Relaxed structures: Im-3m Cr(100) on Fm-3m ZrN(100)

5 cells of Cr(100) on 4 of ZrN(100), with [02-1] along [011]; the film is strained by −1.8% and −1.8% in the plane and +2.0% along its normal. The learned potential PET-MAD placed the film on the substrate, for up to three pairs of terminations. DFT then relaxed up to 6 Å on each side of the interface, with the rest of the substrate held and the rest of the film rigid, and the same atoms of each slab alone.

The strained slab of Im-3m Cr(100) alone (Cr40), relaxed in r2SCAN+rVV10:
40
Lattice="6.4773 0 0 0 6.4773 0 0 0 24" pbc="T T F"
Cr 0.33 0.976 6.763
Cr 2.921 2.272 6.763
Cr 5.512 3.567 6.763
Cr 1.626 4.863 6.763
Cr 4.216 6.158 6.763
Cr 2.273 0.329 8.256
Cr 4.864 1.624 8.256
Cr 0.978 2.919 8.256
Cr 3.569 4.215 8.256
Cr 6.16 5.51 8.256
Cr 0.33 0.976 9.764
Cr 2.921 2.272 9.764
Cr 5.512 3.567 9.764
Cr 1.626 4.863 9.764
Cr 4.216 6.158 9.764
Cr 2.273 0.329 11.258
Cr 4.864 1.624 11.258
Cr 0.978 2.919 11.258
Cr 3.569 4.215 11.258
Cr 6.16 5.51 11.258
Cr 0.33 0.976 12.753
Cr 2.921 2.272 12.753
Cr 5.512 3.567 12.753
Cr 1.626 4.863 12.753
Cr 4.216 6.158 12.753
Cr 2.273 0.329 14.258
Cr 4.864 1.624 14.258
Cr 0.978 2.919 14.258
Cr 3.569 4.215 14.258
Cr 6.16 5.51 14.258
Cr 0.33 0.976 15.763
Cr 2.921 2.272 15.763
Cr 5.512 3.567 15.763
Cr 1.626 4.863 15.763
Cr 4.216 6.158 15.763
Cr 2.273 0.329 17.268
Cr 4.864 1.624 17.268
Cr 0.978 2.919 17.268
Cr 3.569 4.215 17.268
Cr 6.16 5.51 17.268
